Relaxed structures from a DFT study of these cases:
- dicarbonyl(methylcyclopentadienyl)(nitrosyl)molybdenum adsorbed on a full inhibitor layer of (dimethylamino)trimethylsilane (bound by SiMe3(NMe2) + H* → SiC3H9* + C2H7N; 2.7 per nm²) on amorphous Al2O3 with 7.2 OH per nm²
- the reaction O-H* + Mo(MeCp)(CO)2(NO) → O-Mo(CO)2(NO)* + MeCpH (Mo(MeCp)(CO)2(NO) = dicarbonyl(methylcyclopentadienyl)(nitrosyl)molybdenum) at a full inhibitor layer of (dimethylamino)trimethylsilane (bound by SiMe3(NMe2) + H* → SiC3H9* + C2H7N; 2.7 per nm²) on amorphous Al2O3 with 7.2 OH per nm²
- the reaction Mo(MeCp)(CO)2(NO) → Mo(MeCp)(CO)(NO)* + CO (Mo(MeCp)(CO)2(NO) = dicarbonyl(methylcyclopentadienyl)(nitrosyl)molybdenum) at a full inhibitor layer of (dimethylamino)trimethylsilane (bound by SiMe3(NMe2) + H* → SiC3H9* + C2H7N; 2.7 per nm²) on amorphous Al2O3 with 7.2 OH per nm²
- the reaction O-[C3H9Si]* + Mo(MeCp)(CO)2(NO) → O-Mo(CO)2(NO)* + [C3H9Si]MeCp (Mo(MeCp)(CO)2(NO) = dicarbonyl(methylcyclopentadienyl)(nitrosyl)molybdenum) at a full inhibitor layer of (dimethylamino)trimethylsilane (bound by SiMe3(NMe2) + H* → SiC3H9* + C2H7N; 2.7 per nm²) on amorphous Al2O3 with 7.2 OH per nm²
- dicarbonyl(methylcyclopentadienyl)(nitrosyl)molybdenum adsorbed on a full inhibitor layer of (dimethylamino)trimethylsilane (bound by SiMe3(NMe2) + H* → SiC3H9* + C2H7N; 2.7 per nm²), less one molecule per cell, on amorphous Al2O3 with 7.2 OH per nm²
- the reaction Mo(MeCp)(CO)2(NO) → Mo(MeCp)(CO)(NO)* + CO (Mo(MeCp)(CO)2(NO) = dicarbonyl(methylcyclopentadienyl)(nitrosyl)molybdenum) at a full inhibitor layer of (dimethylamino)trimethylsilane (bound by SiMe3(NMe2) + H* → SiC3H9* + C2H7N; 2.7 per nm²), less one molecule per cell, on amorphous Al2O3 with 7.2 OH per nm²
- the reaction O-H* + Mo(MeCp)(CO)2(NO) → O-Mo(CO)2(NO)* + MeCpH (Mo(MeCp)(CO)2(NO) = dicarbonyl(methylcyclopentadienyl)(nitrosyl)molybdenum) at a full inhibitor layer of (dimethylamino)trimethylsilane (bound by SiMe3(NMe2) + H* → SiC3H9* + C2H7N; 2.7 per nm²), less one molecule per cell, on amorphous Al2O3 with 7.2 OH per nm²
- the reaction O-[C3H9Si]* + Mo(MeCp)(CO)2(NO) → O-Mo(CO)2(NO)* + [C3H9Si]MeCp (Mo(MeCp)(CO)2(NO) = dicarbonyl(methylcyclopentadienyl)(nitrosyl)molybdenum) at a full inhibitor layer of (dimethylamino)trimethylsilane (bound by SiMe3(NMe2) + H* → SiC3H9* + C2H7N; 2.7 per nm²), less one molecule per cell, on amorphous Al2O3 with 7.2 OH per nm²

They can include metastable forms and reference structures, such as a clean host or a free molecule. Learned potentials proposed many of the starting structures, and made any amorphous part.

A slab (Al36C9H38O61Si3), relaxed in r2SCAN+rVV10 with the first 52 atoms held:
147
Lattice="10.3634 0 0 -0.0736 10.699 0 0 0 27.5" pbc="T T F"
H 0.559 4.656 6
H 9.607 0.713 6.199
H 5.632 10.403 6.731
O 0.467 5.129 6.829
O 9.748 10.666 6.761
H 9.216 6.821 7.071
O 5.081 10.394 7.52
H 5.85 3.325 7.611
H 1.074 0.032 7.696
O 8.667 6.339 7.703
O 9.895 2.857 7.856
O 7.309 9.059 7.923
O 7.394 1.112 8.008
O 5.21 2.731 8.013
O 2.407 3.369 8.13
Al 9.449 4.684 8.081
Al 1.776 5.05 8.104
O 2.843 6.349 8.106
Al 8.641 10.293 8.097
O 1.708 0.529 8.281
Al 1.059 2.227 8.485
Al 5.694 1.061 8.626
O 7.882 4.029 8.639
O 9.609 8.793 8.656
Al 8.473 2.212 8.85
Al 5.698 9.097 8.78
Al 8.071 7.672 8.858
O 3.776 9.044 9.201
Al 3.864 3.176 9.336
O 0.419 4.942 9.326
O 9.387 0.712 9.424
Al 3.141 7.388 9.432
O 4.031 1.361 9.509
O 6.329 7.542 9.528
Al 2.936 10.63 9.5
O 5.972 10.427 9.972
Al 6.879 4.149 10.114
O 0.801 2.328 10.245
O 5.134 4.168 10.174
Al 10.305 8.272 10.16
O 1.593 7.613 10.329
O 9.011 7.104 10.36
O 7.605 2.534 10.503
O 2.728 4.054 10.619
Al 0.226 0.58 10.739
O 4.096 6.629 10.674
Al 0.954 4.024 10.781
O 1.936 10.629 10.955
O 7.274 5.504 11.122
Al 5.875 6.843 11.183
O 9.971 9.604 11.252
Al 4.009 4.947 11.604
Al 5.877 10.12 11.641
Al 8.89 5.926 11.701
O 10.066 4.555 11.953
Al 8.004 1.814 12.093
Al 1.998 7.281 12.084
O 9.725 1.308 12.205
O 6.373 8.455 12.193
O 4.381 10.542 12.504
O 6.868 0.551 12.589
O 2.475 5.651 12.564
O 5.241 5.97 12.614
O 0.292 7.451 12.681
Al 2.546 10.395 12.694
O 4.491 3.6 12.808
Al 10.097 9.15 12.902
O 2.754 8.531 13.079
O 7.6 3.115 13.174
O 2.297 1.441 13.301
O 8.631 5.943 13.505
O 0.891 10.239 13.533
Al 0.372 1.226 13.721
Al 3.503 2.55 13.793
Al 6.011 3.341 13.81
Al 9.709 4.355 13.825
Al 7.08 8.524 13.87
Al 5.365 0.237 14.037
O 8.829 8.626 13.969
Al 2.263 5.398 14.301
Al 5.151 6.15 14.316
O 0.216 2.891 14.36
Al 9.969 7.059 14.448
O 5.053 1.912 14.501
O 0.56 5.528 14.537
H 1.622 3.342 14.844
O 2.581 3.714 14.801
O 6.508 7.155 14.788
O 6.617 9.991 14.802
O 6.043 4.726 14.926
O 3.513 6.546 14.86
O 3.868 10.005 14.912
O 9.421 0.846 14.95
Al 2.865 8.327 14.954
Al 7.656 5.638 15.091
O 1.017 8.036 15.205
O 8.65 4.172 15.34
Al 8.027 10.672 15.702
Al 9.237 2.526 15.763
O 8.868 6.767 15.939
H 3.84 10.166 15.868
H 0.925 8.141 16.162
O 7.602 1.629 16.281
H 8.561 7.601 16.342
O 3.05 8.438 16.709
O 8.429 9.519 16.918
H 7.013 1.885 16.993
H 0.739 5.604 17.096
O 10.147 2.583 17.221
H 5.871 7.012 17.198
H 2.148 4.568 17.394
H 0.654 0.481 17.597
H 4.569 5.879 17.626
H 1.223 9.525 17.624
H 5.728 9.895 17.593
C 1.242 4.986 17.843
C 5.09 6.791 17.932
Si 3.915 8.245 18.069
C 0.578 10.234 18.144
H 8.376 4.923 18.295
C 4.936 9.795 18.341
H 4.305 10.69 18.322
Si 0.113 3.614 18.433
Si 9.188 9.658 18.381
H 9.661 7.227 18.597
H 1.551 5.624 18.673
H 5.581 6.59 18.888
H 8.478 1.214 18.987
C 8.878 4.349 19.08
H 1.038 10.423 19.118
C 9.132 7.979 19.188
H 8.103 7.631 19.31
H 1.811 7.671 19.282
H 5.418 9.764 19.321
H 8.194 3.567 19.42
C 8.404 0.228 19.45
H 1.907 2.246 19.466
H 7.351 0.003 19.622
C 2.805 8.02 19.564
C 0.986 2.715 19.82
H 9.046 5.026 19.921
H 2.676 8.959 20.106
H 9.595 8.005 20.178
H 0.361 1.933 20.256
H 3.229 7.293 20.261
H 8.894 0.292 20.425
H 1.253 3.413 20.618

A slab (Al36C17H45MoNO64Si3), relaxed in r2SCAN+rVV10 with the first 52 atoms held:
167
Lattice="10.3634 0 0 -0.0736 10.699 0 0 0 32.5" pbc="T T F"
H 0.559 4.656 6
H 9.607 0.713 6.199
H 5.632 10.403 6.731
O 0.467 5.129 6.829
O 9.748 10.666 6.761
H 9.216 6.821 7.071
O 5.081 10.394 7.52
H 5.85 3.325 7.611
H 1.074 0.032 7.696
O 8.667 6.339 7.703
O 9.895 2.857 7.856
O 7.309 9.059 7.923
O 7.394 1.112 8.008
O 5.21 2.731 8.013
O 2.407 3.369 8.13
Al 9.449 4.684 8.081
Al 1.776 5.05 8.104
O 2.843 6.349 8.106
Al 8.641 10.293 8.097
O 1.708 0.529 8.281
Al 1.059 2.227 8.485
Al 5.694 1.061 8.626
O 7.882 4.029 8.639
O 9.609 8.793 8.656
Al 8.473 2.212 8.85
Al 5.698 9.097 8.78
Al 8.071 7.672 8.858
O 3.776 9.044 9.201
Al 3.864 3.176 9.336
O 0.419 4.942 9.326
O 9.387 0.712 9.424
Al 3.141 7.388 9.432
O 4.031 1.361 9.509
O 6.329 7.542 9.528
Al 2.936 10.63 9.5
O 5.972 10.427 9.972
Al 6.879 4.149 10.114
O 0.801 2.328 10.245
O 5.134 4.168 10.174
Al 10.305 8.272 10.16
O 1.593 7.613 10.329
O 9.011 7.104 10.36
O 7.605 2.534 10.503
O 2.728 4.054 10.619
Al 0.226 0.58 10.739
O 4.096 6.629 10.674
Al 0.954 4.024 10.781
O 1.936 10.629 10.955
O 7.274 5.504 11.122
Al 5.875 6.843 11.183
O 9.971 9.604 11.252
Al 4.009 4.947 11.604
Al 5.882 10.1 11.635
Al 8.886 5.922 11.711
O 10.046 4.549 11.936
Al 8.005 1.808 12.085
Al 2.005 7.278 12.079
O 9.711 1.284 12.239
O 6.38 8.447 12.219
O 2.48 5.651 12.546
O 4.387 10.517 12.486
O 6.868 0.545 12.587
O 5.248 5.964 12.608
O 4.544 3.556 12.711
O 0.295 7.439 12.672
Al 2.54 10.41 12.701
Al 10.093 9.138 12.897
O 2.717 8.561 13.068
O 7.661 3.126 13.171
O 2.344 1.397 13.345
O 8.622 5.895 13.535
O 0.826 10.251 13.604
Al 6.032 3.351 13.733
Al 0.305 1.218 13.788
Al 3.518 2.587 13.766
Al 9.663 4.314 13.82
Al 7.092 8.52 13.906
O 8.834 8.586 13.944
Al 5.389 0.243 13.992
O 0.401 2.943 14.179
Al 2.289 5.349 14.285
Al 5.174 6.136 14.305
O 5.1 1.917 14.436
Al 10.003 7.024 14.415
H 1.297 3.248 14.534
O 0.567 5.489 14.516
O 2.742 3.76 14.786
O 3.53 6.574 14.795
O 6.513 7.149 14.84
O 6.629 10.009 14.827
O 6.075 4.706 14.88
Al 2.916 8.312 14.931
O 3.916 9.972 14.897
O 9.304 1.104 15.107
Al 7.67 5.624 15.182
O 1.086 8 15.216
O 8.67 4.098 15.378
Al 7.996 0.083 15.817
O 8.944 6.769 15.913
H 3.975 10.043 15.86
Al 8.791 2.528 16.185
H 0.963 8.026 16.173
H 4.252 1.813 16.296
H 8.643 7.616 16.29
H 1.223 10.339 16.469
O 7.347 1.529 16.68
O 3.262 8.413 16.723
O 8.626 9.517 16.783
H 1.712 4.151 17.009
H 0.43 5.344 17.046
H 3.301 5.373 16.982
H 5.038 5.506 16.952
H 6.378 8.095 17.128
C 4.348 1.637 17.354
O 7.257 5.27 17.396
H 0.699 0.983 17.458
C 4.151 5.764 17.521
C 0.873 10.621 17.465
H 5.697 10.67 17.517
O 9.59 2.706 17.718
N 6.943 4.159 17.689
C 1.093 4.75 17.68
H 4.022 10.26 17.823
H 0.799 7.443 17.866
Si 4.061 7.585 17.874
C 4.853 0.358 17.962
Si 9.763 9.583 17.963
C 5.868 8.052 18.092
H 3.303 3.361 18.229
H 1.695 10.451 18.167
H 1.719 5.426 18.258
C 3.87 2.454 18.356
Mo 6.239 2.683 18.411
H 9.512 7.163 18.398
C -0.027 7.875 18.43
H 4.209 5.252 18.481
H 6.086 8.973 18.622
Si 0.035 3.674 18.737
H 6.338 7.246 18.666
H 8.248 0.242 19.183
H 8.605 5.373 19.346
C 4.926 0.691 19.437
H 1.565 1.824 19.479
C 3.222 7.789 19.547
H 0.315 7.938 19.467
C 8.921 10.214 19.498
C 4.232 1.861 19.628
H 2.366 7.12 19.649
H 2.855 8.803 19.73
C 7.615 2.331 19.83
C 5.712 3.999 19.787
C 9.409 4.834 19.848
C 1.012 2.631 19.958
H 8.409 9.384 19.994
H 10.122 5.594 20.181
H 9.585 10.692 20.22
H 3.928 7.529 20.342
H 6.406 10.237 20.37
H 1.715 3.262 20.512
C 5.369 10.527 20.531
H 3.993 2.283 20.595
O 5.555 4.812 20.584
H 4.789 9.605 20.592
H 0.339 2.181 20.691
H 9.01 4.368 20.747
O 8.141 2.154 20.83
H 5.372 0.346 21.488

A slab (Al36C11H37MoNO64Si3), relaxed in r2SCAN+rVV10 with the first 52 atoms held:
153
Lattice="10.3634 0 0 -0.0736 10.699 0 0 0 32.5" pbc="T T F"
H 0.559 4.656 6
H 9.607 0.713 6.199
H 5.632 10.403 6.731
O 0.467 5.129 6.829
O 9.748 10.666 6.761
H 9.216 6.821 7.071
O 5.081 10.394 7.52
H 5.85 3.325 7.611
H 1.074 0.032 7.696
O 8.667 6.339 7.703
O 9.895 2.857 7.856
O 7.309 9.059 7.923
O 7.394 1.112 8.008
O 5.21 2.731 8.013
O 2.407 3.369 8.13
Al 9.449 4.684 8.081
Al 1.776 5.05 8.104
O 2.843 6.349 8.106
Al 8.641 10.293 8.097
O 1.708 0.529 8.281
Al 1.059 2.227 8.485
Al 5.694 1.061 8.626
O 7.882 4.029 8.639
O 9.609 8.793 8.656
Al 8.473 2.212 8.85
Al 5.698 9.097 8.78
Al 8.071 7.672 8.858
O 3.776 9.044 9.201
Al 3.864 3.176 9.336
O 0.419 4.942 9.326
O 9.387 0.712 9.424
Al 3.141 7.388 9.432
O 4.031 1.361 9.509
O 6.329 7.542 9.528
Al 2.936 10.63 9.5
O 5.972 10.427 9.972
Al 6.879 4.149 10.114
O 0.801 2.328 10.245
O 5.134 4.168 10.174
Al 10.305 8.272 10.16
O 1.593 7.613 10.329
O 9.011 7.104 10.36
O 7.605 2.534 10.503
O 2.728 4.054 10.619
Al 0.226 0.58 10.739
O 4.096 6.629 10.674
Al 0.954 4.024 10.781
O 1.936 10.629 10.955
O 7.274 5.504 11.122
Al 5.875 6.843 11.183
O 9.971 9.604 11.252
Al 4.009 4.947 11.604
Al 5.899 10.115 11.637
Al 8.886 5.935 11.717
O 10.049 4.551 11.947
Al 8.038 1.812 12.076
Al 1.994 7.272 12.083
O 9.749 1.304 12.232
O 6.381 8.449 12.203
O 4.404 10.55 12.48
O 6.874 0.576 12.583
O 2.483 5.655 12.571
O 5.227 5.965 12.605
O 4.546 3.503 12.702
O 0.277 7.436 12.674
Al 2.566 10.404 12.708
Al 10.1 9.136 12.901
O 2.742 8.54 13.062
O 7.685 3.13 13.153
O 2.336 1.428 13.35
O 8.602 5.931 13.534
O 0.884 10.23 13.552
Al 0.402 1.21 13.75
Al 6.048 3.358 13.687
Al 3.514 2.609 13.82
Al 9.64 4.344 13.816
Al 7.077 8.496 13.89
Al 5.387 0.265 13.998
O 8.825 8.635 13.974
O 0.334 2.93 14.297
Al 2.264 5.382 14.322
Al 5.131 6.156 14.304
Al 9.957 7.027 14.447
O 0.538 5.498 14.528
O 5.128 1.942 14.558
H 1.233 3.267 14.629
O 2.709 3.788 14.78
O 6.04 4.714 14.795
O 6.483 7.151 14.832
O 6.613 9.993 14.783
O 3.826 10.064 14.84
O 3.505 6.599 14.865
Al 2.847 8.343 14.936
O 9.44 0.946 15.019
Al 7.615 5.614 15.217
O 1.011 8.013 15.201
O 8.631 4.107 15.343
Al 8.028 10.675 15.694
H 3.674 10.328 15.756
O 8.882 6.762 15.946
Al 9.033 2.496 15.977
H 0.914 8.104 16.159
O 7.498 1.528 16.387
H 8.584 7.594 16.361
O 3.014 8.563 16.7
O 8.43 9.487 16.886
H 5.517 10.354 16.99
Mo 5.854 2.365 17.234
O 6.812 5.146 17.233
H 5.956 7.522 17.189
N 6.344 4.045 17.253
H 0.365 5.675 17.292
O 2.746 2.618 17.377
C 3.89 2.671 17.383
O 9.916 2.685 17.428
H 1.884 4.792 17.39
H 1.203 9.729 17.495
H 0.514 0.636 17.551
H 4.145 0.447 17.793
C 4.862 10.393 17.868
C 1.012 5.105 17.964
H 4.834 6.425 18.011
C 5.288 7.419 18.044
Si 3.962 8.708 17.998
C 0.53 10.374 18.062
Si 9.209 9.636 18.338
H 9.895 7.241 18.505
Si 0.033 3.657 18.646
H 1.35 5.768 18.766
H 5.455 10.559 18.767
H 8.303 4.993 19.005
H 5.887 7.481 18.956
H 1 10.572 19.027
H 8.234 1.053 19.086
C 9.319 7.944 19.107
C 5.9 2.368 19.19
H 8.326 7.51 19.246
C 8.357 0.055 19.512
H 1.848 2.139 19.545
H 2.111 8.075 19.514
C 8.944 4.347 19.603
C 3.016 8.68 19.608
H 7.304 10.359 19.788
C 1.002 2.7 19.935
H 2.713 9.671 19.946
H 8.336 3.545 20.027
H 9.792 8.002 20.091
O 5.905 2.391 20.338
H 8.929 0.163 20.438
H 0.338 1.995 20.444
H 9.313 4.946 20.441
H 3.634 8.236 20.392
H 1.376 3.393 20.695

A slab (Al36C9H38O61Si3), relaxed in r2SCAN+rVV10 with the first 52 atoms held:
147
Lattice="10.3634 0 0 -0.0736 10.699 0 0 0 27.5" pbc="T T F"
H 0.559 4.656 6
H 9.607 0.713 6.199
H 5.632 10.403 6.731
O 0.467 5.129 6.829
O 9.748 10.666 6.761
H 9.216 6.821 7.071
O 5.081 10.394 7.52
H 5.85 3.325 7.611
H 1.074 0.032 7.696
O 8.667 6.339 7.703
O 9.895 2.857 7.856
O 7.309 9.059 7.923
O 7.394 1.112 8.008
O 5.21 2.731 8.013
O 2.407 3.369 8.13
Al 9.449 4.684 8.081
Al 1.776 5.05 8.104
O 2.843 6.349 8.106
Al 8.641 10.293 8.097
O 1.708 0.529 8.281
Al 1.059 2.227 8.485
Al 5.694 1.061 8.626
O 7.882 4.029 8.639
O 9.609 8.793 8.656
Al 8.473 2.212 8.85
Al 5.698 9.097 8.78
Al 8.071 7.672 8.858
O 3.776 9.044 9.201
Al 3.864 3.176 9.336
O 0.419 4.942 9.326
O 9.387 0.712 9.424
Al 3.141 7.388 9.432
O 4.031 1.361 9.509
O 6.329 7.542 9.528
Al 2.936 10.63 9.5
O 5.972 10.427 9.972
Al 6.879 4.149 10.114
O 0.801 2.328 10.245
O 5.134 4.168 10.174
Al 10.305 8.272 10.16
O 1.593 7.613 10.329
O 9.011 7.104 10.36
O 7.605 2.534 10.503
O 2.728 4.054 10.619
Al 0.226 0.58 10.739
O 4.096 6.629 10.674
Al 0.954 4.024 10.781
O 1.936 10.629 10.955
O 7.274 5.504 11.122
Al 5.875 6.843 11.183
O 9.971 9.604 11.252
Al 4.009 4.947 11.604
Al 5.878 10.123 11.642
Al 8.891 5.923 11.705
O 10.066 4.548 11.959
Al 8.006 1.815 12.091
Al 1.994 7.287 12.084
O 9.728 1.314 12.203
O 6.369 8.452 12.186
O 4.376 10.534 12.507
O 6.872 0.556 12.578
O 2.47 5.655 12.551
O 5.238 5.968 12.613
O 0.285 7.448 12.684
Al 2.538 10.392 12.699
O 4.498 3.595 12.798
Al 10.087 9.146 12.903
O 2.747 8.531 13.088
O 7.613 3.116 13.181
O 2.291 1.439 13.299
O 8.627 5.93 13.513
O 0.879 10.237 13.537
Al 0.359 1.22 13.724
Al 3.5 2.55 13.782
Al 6.014 3.332 13.807
Al 9.697 4.341 13.834
Al 7.069 8.515 13.862
Al 5.329 0.229 14.046
O 8.817 8.621 13.969
Al 2.258 5.404 14.283
Al 5.149 6.142 14.316
O 0.214 2.879 14.389
O 5.046 1.909 14.495
O 0.556 5.523 14.537
Al 9.964 7.054 14.457
H 1.609 3.344 14.801
O 2.571 3.723 14.764
O 6.505 7.147 14.784
O 6.585 9.982 14.779
O 9.387 0.833 14.935
O 6.042 4.717 14.922
O 3.508 6.544 14.852
O 3.825 10.02 14.924
Al 2.859 8.323 14.972
Al 7.653 5.627 15.1
O 1.011 8.04 15.215
O 8.649 4.158 15.359
Al 7.988 10.665 15.686
Al 9.214 2.505 15.784
O 8.86 6.765 15.944
H 3.777 10.215 15.873
H 0.897 8.187 16.165
O 7.57 1.62 16.276
H 8.531 7.604 16.321
H 2.344 1.569 16.376
O 3.073 8.414 16.728
H 1.151 5.083 16.832
O 8.309 9.482 16.898
H 7.028 1.849 17.033
H 5.937 6.908 17.152
O 10.079 2.463 17.271
C 2.529 1.913 17.399
H 3.46 2.485 17.396
H 4.583 5.78 17.372
H 0.644 10.438 17.506
H 5.806 9.729 17.614
C 5.105 6.636 17.808
C 1.349 4.75 17.853
H 2.677 1.019 18.01
Si 3.969 8.114 18.048
H 0.885 8.767 18.044
Si 1.061 2.91 18.054
H 2.363 5.044 18.132
C 0.397 9.713 18.286
C 5.045 9.608 18.391
Si 8.912 9.559 18.432
H 4.449 10.524 18.448
H 0.654 5.298 18.497
H 8.811 7.101 18.742
H 5.53 6.314 18.762
H 8.729 1.265 18.901
H 0.855 10.061 19.214
H 7.239 0.397 19.342
C 8.329 0.35 19.345
C 8.474 7.972 19.312
H 5.568 9.503 19.344
H 2.121 7.095 19.397
H 7.399 7.871 19.471
C 2.938 7.795 19.577
C 0.898 2.565 19.883
H 2.511 8.714 19.981
H 0.746 1.505 20.09
H 0.053 3.112 20.309
H 8.963 7.931 20.289
H 8.653 0.326 20.39
H 1.799 2.881 20.415
H 3.576 7.363 20.355

A slab (Al36C17H45MoNO64Si3), relaxed in r2SCAN+rVV10 with the first 52 atoms held:
167
Lattice="10.3634 0 0 -0.0736 10.699 0 0 0 32.5" pbc="T T F"
H 0.559 4.656 6
H 9.607 0.713 6.199
H 5.632 10.403 6.731
O 0.467 5.129 6.829
O 9.748 10.666 6.761
H 9.216 6.821 7.071
O 5.081 10.394 7.52
H 5.85 3.325 7.611
H 1.074 0.032 7.696
O 8.667 6.339 7.703
O 9.895 2.857 7.856
O 7.309 9.059 7.923
O 7.394 1.112 8.008
O 5.21 2.731 8.013
O 2.407 3.369 8.13
Al 9.449 4.684 8.081
Al 1.776 5.05 8.104
O 2.843 6.349 8.106
Al 8.641 10.293 8.097
O 1.708 0.529 8.281
Al 1.059 2.227 8.485
Al 5.694 1.061 8.626
O 7.882 4.029 8.639
O 9.609 8.793 8.656
Al 8.473 2.212 8.85
Al 5.698 9.097 8.78
Al 8.071 7.672 8.858
O 3.776 9.044 9.201
Al 3.864 3.176 9.336
O 0.419 4.942 9.326
O 9.387 0.712 9.424
Al 3.141 7.388 9.432
O 4.031 1.361 9.509
O 6.329 7.542 9.528
Al 2.936 10.63 9.5
O 5.972 10.427 9.972
Al 6.879 4.149 10.114
O 0.801 2.328 10.245
O 5.134 4.168 10.174
Al 10.305 8.272 10.16
O 1.593 7.613 10.329
O 9.011 7.104 10.36
O 7.605 2.534 10.503
O 2.728 4.054 10.619
Al 0.226 0.58 10.739
O 4.096 6.629 10.674
Al 0.954 4.024 10.781
O 1.936 10.629 10.955
O 7.274 5.504 11.122
Al 5.875 6.843 11.183
O 9.971 9.604 11.252
Al 4.009 4.947 11.604
Al 5.889 10.108 11.637
Al 8.886 5.93 11.722
O 10.063 4.545 11.959
Al 8.01 1.814 12.087
Al 1.995 7.285 12.076
O 9.728 1.304 12.218
O 6.372 8.439 12.197
O 4.381 10.536 12.476
O 6.865 0.56 12.577
O 2.48 5.661 12.559
O 5.237 5.977 12.624
O 0.282 7.444 12.665
Al 2.547 10.392 12.692
O 4.513 3.589 12.773
Al 10.092 9.146 12.902
O 2.752 8.531 13.068
O 7.63 3.11 13.185
O 2.29 1.444 13.284
O 8.622 5.936 13.531
O 0.891 10.232 13.538
Al 0.373 1.213 13.734
Al 3.507 2.553 13.75
Al 6.026 3.349 13.791
Al 9.669 4.345 13.836
Al 7.071 8.474 13.879
Al 5.352 0.237 14.003
O 8.815 8.637 13.962
Al 2.258 5.422 14.289
Al 5.165 6.141 14.33
O 0.2 2.868 14.41
Al 9.957 7.03 14.416
O 5.052 1.912 14.474
O 0.557 5.501 14.541
O 2.587 3.729 14.742
H 1.63 3.354 14.799
O 6.574 9.963 14.757
O 6.017 4.699 14.935
O 3.516 6.564 14.877
O 6.509 7.137 14.858
Al 2.852 8.347 14.947
O 3.831 10.026 14.873
O 9.428 0.804 14.994
O 1.019 8.013 15.162
Al 7.631 5.62 15.319
O 8.651 4.149 15.356
Al 7.968 10.649 15.657
Al 9.196 2.494 15.759
H 3.73 10.261 15.808
O 8.949 6.813 15.933
H 0.908 8.092 16.118
O 7.527 1.615 16.192
H 3.447 1.666 16.284
H 8.609 7.641 16.318
H 1.687 1.798 16.56
O 2.966 8.549 16.716
H 6.838 1.925 16.783
O 8.224 9.494 16.911
C 2.657 1.663 17.038
H 2.92 5.226 17.086
H 5.232 3.399 17.267
H 1.3 4.548 17.282
O 9.92 2.569 17.368
O 7.274 5.402 17.369
H 5.874 7.501 17.405
H 2.651 0.683 17.514
H 4.757 6.143 17.479
H 0.421 0.263 17.743
H 0.866 9.287 17.652
C 2.269 4.678 17.771
N 8.087 4.748 17.983
C 5.057 7.062 17.983
H 5.24 10.268 18.043
Si 3.687 8.306 18.148
Si 3.029 3.043 18.247
C 0.291 9.995 18.249
C 4.901 3.184 18.291
Si 8.861 9.546 18.421
H 5.356 2.245 18.625
H 9.161 7.116 18.646
H 2.129 5.309 18.65
Mo 9.269 3.699 18.752
C 4.523 9.867 18.768
H 8.108 1.111 18.934
H 5.284 3.987 18.921
H 5.462 6.778 18.958
H 3.815 10.653 19.029
H 1.534 7.407 19.08
H 7.578 7.604 19.25
C 8.632 7.887 19.212
H 0.799 10.075 19.212
C 8.115 0.157 19.47
H 0.432 1.427 19.505
C 2.475 7.778 19.486
H 5.082 9.621 19.676
H 7.013 10.616 19.737
C 2.402 2.477 19.973
C 9.965 5.089 20.018
H 2.98 1.541 20.062
C 0.953 2.138 20.127
H 2.899 6.984 20.106
C 8.003 3.353 20.231
H 9.026 7.885 20.229
H 2.229 8.606 20.156
H 8.675 0.304 20.399
O 0.089 5.837 20.74
H 4.245 4.75 20.805
O 7.245 3.103 21.063
C 2.693 3.318 21.174
C 0.508 2.668 21.305
H 4.823 3.198 21.375
C 4.014 3.921 21.485
H 9.893 2.513 21.741
C 1.567 3.416 21.928
H 4.035 4.313 22.501
H 1.477 3.967 22.854
